Relaxed surfaces of Hg2Nb2O7 (Fd-3m)

Miller indices refer to the conventional cell with roughly a = 10.6 Å. A slab's termination, or an adsorbate's site, needn't be the most stable one. Unless it was free, the lattice is the bulk crystal's, which may come from another functional.

A (211) slab (20 Hg, 20 Nb and 70 O atoms), relaxed in r2SCAN with the first 38 atoms held:
110
Lattice="7.4129 0 0 0 18.1579 0 0 0 25.4796" pbc="T T F"
O 1.853 4.932 11.114
O 1.853 9.472 11.114
O 4.152 10.985 11.413
O 6.968 10.985 11.413
O 4.152 15.525 11.413
O 6.968 15.525 11.413
Hg 0 0 11.67
Hg 3.706 0 11.67
Nb 0 9.079 11.67
Nb 3.706 9.079 11.67
O 0.445 2.633 11.927
O 3.261 2.633 11.927
O 0.445 7.173 11.927
O 3.261 7.173 11.927
O 5.56 8.686 12.226
O 5.56 13.225 12.226
Nb 1.853 6.053 12.74
Hg 5.56 6.053 12.74
O 1.853 12.862 12.74
Hg 1.853 15.132 12.74
Nb 5.56 15.132 12.74
O 1.853 17.401 12.74
O 5.56 3.419 13.254
O 5.56 17.038 13.254
O 0.445 4.932 13.553
O 3.261 4.932 13.553
O 0.445 9.472 13.553
O 3.261 9.472 13.553
Nb 0 3.026 13.81
Nb 3.706 3.026 13.81
Hg 0 12.105 13.81
Hg 3.706 12.105 13.81
O 4.152 1.12 14.067
O 6.968 1.12 14.067
O 4.152 14.739 14.067
O 6.968 14.739 14.067
O 1.853 2.633 14.366
O 1.853 7.173 14.366
O 1.393 4.003 6.417
O 5.576 8.675 7.091
O 1.522 1.084 7.191
Nb 1.594 2.945 7.746
O 0.277 14.415 7.656
Hg 0.993 12.559 7.821
O 2.917 16.12 7.832
O 4.128 0.536 7.948
Nb 2.468 17.916 8.292
Hg 5.996 18.044 8.386
Hg 1.799 8.887 8.55
O 1.811 6.804 8.688
Nb 5.544 9.271 8.712
O 1.917 10.97 8.654
O 0.377 17.118 8.828
O 5.616 11.124 8.857
O 2.979 3.574 8.979
O 5.451 15.61 9.025
O 0.335 3.403 9.139
Nb 0.023 15.194 9.376
Hg 0.043 5.928 9.545
Hg 3.603 5.923 9.541
Nb 3.666 15.284 9.538
O 4.075 8.591 9.732
O 6.989 8.568 9.745
O 1.932 1.297 9.785
O 4.068 13.34 9.771
O 6.863 13.338 9.886
O 1.765 14.711 9.993
O 2.934 17.131 9.994
Hg 5.626 3.004 10.532
O 5.537 5.217 10.455
Nb 5.497 12.267 10.53
Nb 1.866 2.952 10.653
Hg 1.87 12.007 10.714
O 5.662 0.902 10.775
O 5.662 11.203 14.705
Hg 1.87 0.098 14.765
Nb 1.866 9.154 14.826
Hg 5.626 9.102 14.947
Nb 5.497 17.996 14.949
O 5.537 6.888 15.025
O 2.934 13.133 15.486
O 1.765 15.552 15.487
O 6.863 16.925 15.593
O 4.075 3.514 15.748
O 6.989 3.537 15.735
O 1.932 10.808 15.695
O 4.068 16.923 15.709
Hg 0.043 6.177 15.935
Hg 3.603 6.182 15.939
Nb 3.666 14.979 15.942
Nb 0.023 15.069 16.104
O 0.335 8.702 16.341
O 2.979 8.531 16.501
O 5.451 14.653 16.454
O 5.616 0.981 16.622
O 0.377 13.145 16.652
O 1.917 1.135 16.826
Nb 5.544 2.835 16.768
O 1.811 5.302 16.792
Hg 1.799 3.218 16.93
Hg 5.996 12.219 17.094
Nb 2.468 12.347 17.188
O 4.128 11.57 17.532
O 2.917 14.143 17.648
Nb 1.594 9.161 17.734
Hg 0.993 17.704 17.659
O 0.277 15.848 17.824
O 1.522 11.021 18.288
O 5.576 3.431 18.388
O 1.393 8.102 19.063

A (211) slab (32 Hg, 32 Nb and 112 O atoms), relaxed in r2SCAN with the first 60 atoms held:
176
Lattice="7.4129 0 0 0 18.1579 0 0 0 31.8994" pbc="T T F"
O 5.56 3.419 13.254
O 5.56 17.038 13.254
O 0.445 4.932 13.553
O 3.261 4.932 13.553
O 0.445 9.472 13.553
O 3.261 9.472 13.553
Nb 0 3.026 13.81
Nb 3.706 3.026 13.81
Hg 0 12.105 13.81
Hg 3.706 12.105 13.81
O 4.152 1.12 14.067
O 6.968 1.12 14.067
O 4.152 14.739 14.067
O 6.968 14.739 14.067
O 1.853 2.633 14.366
O 1.853 7.173 14.366
Hg 1.853 0 14.88
Nb 5.56 0 14.88
O 5.56 6.809 14.88
Nb 1.853 9.079 14.88
Hg 5.56 9.079 14.88
O 5.56 11.349 14.88
O 1.853 10.985 15.394
O 1.853 15.525 15.394
O 4.152 3.419 15.693
O 6.968 3.419 15.693
O 4.152 17.038 15.693
O 6.968 17.038 15.693
Hg 0 6.053 15.95
Hg 3.706 6.053 15.95
Nb 0 15.132 15.95
Nb 3.706 15.132 15.95
O 0.445 8.686 16.207
O 3.261 8.686 16.207
O 0.445 13.225 16.207
O 3.261 13.225 16.207
O 5.56 1.12 16.505
O 5.56 14.739 16.505
O 1.853 0.757 17.02
Hg 1.853 3.026 17.02
Nb 5.56 3.026 17.02
O 1.853 5.296 17.02
Nb 1.853 12.105 17.02
Hg 5.56 12.105 17.02
O 5.56 4.932 17.534
O 5.56 9.472 17.534
O 0.445 10.985 17.833
O 3.261 10.985 17.833
O 0.445 15.525 17.833
O 3.261 15.525 17.833
Hg 0 0 18.09
Hg 3.706 0 18.09
Nb 0 9.079 18.09
Nb 3.706 9.079 18.09
O 4.152 2.633 18.347
O 6.968 2.633 18.347
O 4.152 7.173 18.347
O 6.968 7.173 18.347
O 1.853 8.686 18.645
O 1.853 13.225 18.645
O 1.427 4.061 6.385
O 5.573 8.593 7.132
O 1.59 1.121 7.199
O 0.317 14.402 7.607
Nb 1.618 3.004 7.718
Hg 1.012 12.541 7.829
O 2.885 16.204 7.943
O 4.18 0.603 7.95
Nb 2.524 18.044 8.381
Hg 6.033 18.092 8.432
Hg 1.775 8.862 8.59
O 1.784 6.782 8.674
Nb 5.516 9.235 8.732
O 1.894 10.959 8.714
O 5.565 11.119 8.794
O 0.405 17.125 8.837
O 3.012 3.58 8.948
O 5.442 15.602 9.016
O 0.361 3.421 9.1
Nb 0.029 15.218 9.29
Hg 3.605 5.94 9.535
Hg 0.013 5.956 9.543
Nb 3.653 15.375 9.574
O 4.05 8.514 9.717
O 4.013 13.367 9.717
O 1.927 1.283 9.788
O 6.975 8.559 9.751
O 6.856 13.319 9.844
O 1.733 14.808 10.035
O 3.193 17.272 10.094
O 5.543 5.212 10.445
Nb 5.423 12.295 10.396
Hg 5.712 3.017 10.532
Nb 1.922 2.973 10.645
Hg 1.866 11.973 10.722
O 5.851 0.912 10.762
O 1.876 4.902 11.099
O 1.824 9.366 11.189
O 4.151 10.875 11.24
O 6.885 10.914 11.274
O 6.874 15.527 11.303
O 4.079 15.415 11.48
Hg 0.114 0.022 11.726
Nb 3.664 9.075 11.693
Nb 7.338 9.153 11.704
Hg 3.928 0.057 11.879
O 3.324 2.604 11.869
O 0.517 2.679 11.91
O 0.401 7.137 11.938
O 3.294 7.127 11.939
O 5.537 8.617 12.22
O 5.492 13.147 12.206
Nb 1.802 6.082 12.701
Hg 5.5 6.05 12.697
O 1.841 12.824 12.746
Hg 1.884 15.144 12.743
Nb 5.616 15.101 12.675
O 1.762 17.381 12.834
O 5.468 12.882 19.065
Nb 5.508 6.024 19.199
Hg 1.794 6.055 19.202
Hg 5.59 15.12 19.157
Nb 1.909 15.162 19.224
O 5.547 17.439 19.153
O 1.831 3.488 19.679
O 1.786 17.116 19.694
O 4.107 4.968 19.961
O 7.001 4.978 19.96
O 4.223 9.426 19.99
O 7.03 9.502 20.03
Hg 0.221 12.049 20.02
Nb 3.632 2.952 20.195
Nb 7.371 3.031 20.207
Hg 3.821 12.084 20.173
O 0.372 14.849 20.419
O 3.179 1.191 20.625
O 3.167 14.736 20.597
O 0.445 1.23 20.659
O 5.53 2.739 20.71
O 5.583 7.204 20.801
O 2.145 11.193 21.137
Hg 5.572 0.132 21.177
Nb 5.628 9.132 21.254
Hg 2.005 9.089 21.368
O 1.836 6.893 21.454
Nb 1.716 17.968 21.503
O 6.9 12.991 21.805
O 5.439 15.455 21.865
O 3.268 3.546 22.148
O 5.634 10.822 22.111
O 3.15 16.944 22.055
O 0.343 3.592 22.183
O 0.306 16.896 22.182
Nb 7.359 14.888 22.326
Hg 3.719 6.15 22.357
Hg 7.312 6.165 22.364
Nb 3.735 15.045 22.609
O 4.068 8.685 22.799
O 1.736 14.661 22.883
O 6.719 8.525 22.951
O 1.858 0.987 23.106
O 4.112 13.139 23.063
O 5.601 1.146 23.185
Nb 1.81 2.871 23.167
O 5.49 5.323 23.225
Hg 5.482 3.243 23.309
Hg 2.327 12.171 23.467
Nb 6.23 12.219 23.519
O 0.474 11.502 23.949
O 6.591 14.059 23.957
Hg 4.719 17.722 24.07
Nb 5.324 9.102 24.182
O 4.024 15.861 24.292
O 5.296 10.984 24.7
O 1.866 3.512 24.768
O 5.134 8.045 25.514
